Relaxed surfaces of K2Cd3Te4 (Pm)

Miller indices refer to the conventional cell with roughly a = 7.8 Å, b = 11.3 Å, c = 7.3 Å, beta = 105.2°. A slab's termination, or an adsorbate's site, needn't be the most stable one. Unless it was free, the lattice is the bulk crystal's, which may come from another functional.

A (100) slab (12 Cd, 8 K and 16 Te atoms), relaxed in r2SCAN+rVV10 with the first 14 atoms held:
36
Lattice="7.2893 0 0 0 11.3163 0 0 0 30.7102" pbc="T T F"
Cd 1.907 0 12.198
Te 4.501 0 13.157
Te 0.783 2.446 13.407
Te 4.245 5.658 13.391
Te 0.783 8.87 13.407
K 1.112 5.658 14.977
K 5.135 2.872 15.355
K 5.135 8.444 15.355
K 1.714 0 15.99
Te 5.631 0 17.348
Te 2.272 3.197 17.394
Te 2.272 8.119 17.394
Te 6.08 5.658 17.624
Cd 3.435 5.658 18.454
K 0.493 8.253 8.41
K 3.938 0.096 9.119
Te 0.452 0.049 9.759
Te 4.482 3.291 9.776
Te 4.437 8.108 9.766
Te 0.975 5.524 10.13
Cd 5.628 5.674 10.91
Cd 6.115 1.864 11.492
Cd 6.097 9.578 11.515
Cd 2.577 3.81 11.759
Cd 2.473 7.319 11.752
Cd 3.945 1.659 19.065
Cd 4.043 9.465 19.077
Cd 0.312 3.904 19.297
Cd 0.333 7.525 19.323
Cd 7.067 0.017 19.803
Te 2.405 11.188 20.645
Te 5.93 2.439 21.031
Te 2.003 5.693 20.968
Te 5.981 8.958 21.024
K 5.443 5.752 21.638
K 2.008 2.608 22.389

A (100) slab (12 Cd, 8 K and 16 Te atoms), relaxed in r2SCAN+rVV10 with the first 13 atoms held:
36
Lattice="7.2893 0 0 0 11.3163 0 0 0 30.0751" pbc="T T F"
Te 4.501 0 12.522
Te 0.783 2.446 12.772
Te 4.245 5.658 12.756
Te 0.783 8.87 12.772
K 1.112 5.658 14.342
K 5.135 2.872 14.72
K 5.135 8.444 14.72
K 1.714 0 15.355
Te 5.631 0 16.713
Te 2.272 3.197 16.759
Te 2.272 8.119 16.759
Te 6.08 5.658 16.989
Cd 3.435 5.658 17.819
K 3.885 0 8.162
Te 0.443 0 9.169
Te 4.426 3.235 9.184
Te 4.426 8.082 9.184
Te 0.956 5.658 9.412
Cd 5.616 5.658 10.192
Cd 6.126 1.79 10.801
Cd 6.126 9.526 10.801
Cd 2.453 3.922 11.042
Cd 2.453 7.395 11.042
Cd 1.897 0 11.558
Cd 4.052 1.781 18.376
Cd 4.052 9.535 18.376
Cd 0.28 3.829 18.61
Cd 0.28 7.488 18.61
Cd 7.054 0 19.142
Te 2.423 0 19.958
Te 2.006 5.658 20.377
Te 5.971 2.392 20.457
Te 5.971 8.924 20.457
K 5.485 5.658 20.914
K 2.023 2.652 21.848
K 2.023 8.664 21.848

A (111) slab (18 Cd, 12 K and 24 Te atoms), relaxed in r2SCAN+rVV10 with the first 23 atoms held:
54
Lattice="12.0994 0 0 5.684 12.2019 0 0 0 28.1131" pbc="T T F"
Cd 9.642 9.607 11.826
K 3.777 7.712 11.868
Cd 6.943 3.42 12.023
Te 4.22 4.206 12.012
K 12.811 4.433 12.321
Cd 3.977 1.343 12.533
Te 9.301 4.708 12.777
K 10.027 1.194 12.902
Te 1.395 0.965 13.469
Cd 7.667 7.066 13.471
Te 6.592 0.923 13.575
Te 16.32 10.137 14.404
K 12.811 9.76 14.469
Te 9.301 9.245 14.607
Cd 3.958 4.67 14.755
Cd 6.943 10.695 14.957
Te 13.672 6.399 15.125
Te 6.245 6.179 15.67
K 10.192 6.005 16.101
Cd 3.958 7.9 16.058
Te 10.636 2.5 16.245
Cd 1.259 1.713 16.256
K 7.127 2.726 16.554
Te 9.908 5.982 7.772
Te 14.905 6.513 8.17
K 6.385 5.997 8.336
Cd 12.519 5.223 8.485
K 3.453 2.871 8.844
Cd 9.588 3.378 8.87
Te 7.002 2.635 9.229
Te 12.151 2.592 9.443
Cd 13.693 8.679 9.411
Te 14.97 11.007 10.041
Te 9.875 11.844 10.182
K 6.356 11.469 10.376
Cd 9.62 6.481 10.522
Cd 6.941 0.098 10.728
Te 7.212 8.124 10.919
Te 11.954 7.87 11.443
Cd 16.051 11.783 16.812
Te 3.613 3.009 17.034
K 10.051 11.653 17.125
Cd 14.014 5.34 17.752
Te 6.612 11.441 17.762
Te 13.493 11.696 17.829
K 7.127 8.045 18.548
Cd 13.302 9.091 18.634
Te 10.603 8.562 18.832
Cd 10.362 3.146 18.877
Te 15.597 7.55 18.858
Te 8.132 4.586 19.724
Cd 10.482 6.115 19.942
Te 12.639 4.339 20.028
K 4.569 4.399 20.12

A (221) slab (24 Cd, 16 K and 32 Te atoms), relaxed in r2SCAN+rVV10 with the first 26 atoms held:
72
Lattice="13.7856 0 0 6.7652 17.0678 0 0 0 25.9344" pbc="T T F"
Te 17.135 9.258 10.938
Te 4.702 5.208 11.009
Cd 11.058 16.054 11.109
Te 13.982 5.354 12.146
Cd 16.363 6.809 12.136
Te 2.246 0.798 12.247
Te 12.69 9.62 12.152
Cd 15.278 10.902 12.224
K 7.652 14.631 12.381
Te 11.1 13.639 12.506
K 12.803 2.078 12.843
K 9.223 10.639 12.803
Cd 13.947 14.148 13.091
Cd 6.788 1.66 13.245
Te 7.39 7.656 13.248
Te 9.428 3.017 13.279
K 10.699 6.42 13.415
Cd 4.969 9.285 13.368
Te 18.27 15.951 13.593
Te 5.836 11.901 13.665
Cd 5.427 5.679 13.765
Te 15.116 12.047 14.802
Cd 17.497 13.502 14.791
Te 13.824 16.313 14.807
Cd 9.647 0.527 14.88
Te 3.38 7.491 14.903
Te 11.778 11.316 7.892
Te 14.031 6.832 7.956
Te 2.007 2.517 8.196
Te 10.758 2.848 8.212
Cd 11.677 5.372 8.258
Te 10.498 15.614 8.309
Cd 13.097 1.522 8.522
K 14.925 10.228 8.48
Cd 9.626 13.098 8.69
Cd 9.983 9.618 9.094
Te 19.591 15.946 9.335
Cd 14.989 4.723 9.595
Te 7.792 11.303 9.648
Cd 8.395 16.915 9.559
Te 9.927 6.972 9.844
K 6.485 8.09 9.895
K 8.035 3.982 10.25
Cd 12.852 7.51 10.427
Cd 12.43 12.107 10.528
K 18.486 12.764 10.514
Te 6.263 0.982 10.599
Te 15.061 13.357 10.595
Cd 3.824 2.538 10.663
K 16.432 16.897 10.665
K 2.052 4.07 14.89
Te 5.506 3.304 15.233
K 13.892 8.533 15.172
K 3.596 0.098 15.423
Te 10.688 9.484 15.814
Te 8.662 14.211 15.817
Cd 8.337 3.705 15.88
K 11.681 12.729 15.881
Cd 8.018 8.417 15.976
Cd 6.301 15.806 16.019
Te 14.252 1.346 16.225
Cd 6.853 12.227 16.512
Te 13.113 5.478 16.602
K 17.419 10.631 16.846
Cd 12.118 2.915 16.869
Cd 10.93 7.014 17.005
Te 9.696 1.728 17.442
Te 8.462 5.937 17.508
Te 18.404 13.971 17.481
K 5.231 6.602 17.709
K 15.511 15.572 17.823
Te 6.651 9.841 17.897

A (110) slab (12 Cd, 8 K and 16 Te atoms), relaxed in r2SCAN+rVV10 with the first 16 atoms held:
36
Lattice="7.2893 0 0 -2.1454 13.6177 0 0 0 29.374" pbc="T T F"
Te 2.099 12.013 12.117
K 5.135 1.803 12.199
Te 5.631 5.298 12.258
Cd 3.961 7.708 12.727
K -1.034 12.895 13.435
Te -1.363 9.353 13.917
Te 2.272 2.667 14.075
Cd -0.238 6.647 14.273
Cd 3.961 4.814 14.665
Te 2.356 7.181 15.07
K 2.989 10.79 15.299
Te 6.08 0.75 15.635
Cd 0.34 3.145 16.092
Cd 3.435 1.211 16.324
Te 5.927 5.287 16.638
Te 0.127 12.195 16.813
Te 2.381 12.28 7.779
Cd 4.618 13.149 9.053
Te -1.226 10.502 9.317
Cd 0.55 12.84 9.809
Cd 3.281 10.461 9.868
Te 0.923 1.336 10.466
Te 2.204 7.974 10.584
K 1.61 4.672 11
Cd 0.252 9.745 11.621
K -0.361 8.753 17.307
Cd 0.203 0.028 17.972
K 2.683 5.931 18.194
Te 3.597 9.234 18.323
Te 1.99 2.512 18.533
K 5.547 2.814 19.007
Cd 1.785 11.307 19.024
Cd 5.113 10.691 20.056
Te 3.736 13.252 20.244
K 2.166 0.074 21.111
Te 0.255 10.294 21.143
